Relaxed structures: Fm-3m TiN(100) on Fm-3m NbN(100)

1 cell of TiN(100) on 1 of NbN(100), with [01-1] along [011]; the film is strained by +4.1% and +4.1% in the plane and −1.4% along its normal. The learned potential PET-MAD placed the film on the substrate, for up to three pairs of terminations. DFT then relaxed up to 6 Å on each side of the interface, with the rest of the substrate held and the rest of the film rigid, and the same atoms of each slab alone.

The strained slab of Fm-3m TiN(100) alone (6 N and 6 Ti atoms), relaxed in r2SCAN+rVV10:
12
Lattice="3.1143 0 0 0 3.1143 0 0 0 24" pbc="T T F"
N 0.3 3.098 6.801
Ti 1.856 1.541 6.944
N 1.857 1.542 8.879
Ti 0.3 3.099 8.931
Ti 1.857 1.542 10.965
N 0.3 3.099 10.993
N 1.859 1.542 13.03
Ti 0.298 3.1 13.05
Ti 1.858 1.541 15.109
N 0.302 3.099 15.129
Ti 0.302 3.098 17.072
N 1.862 1.543 17.22
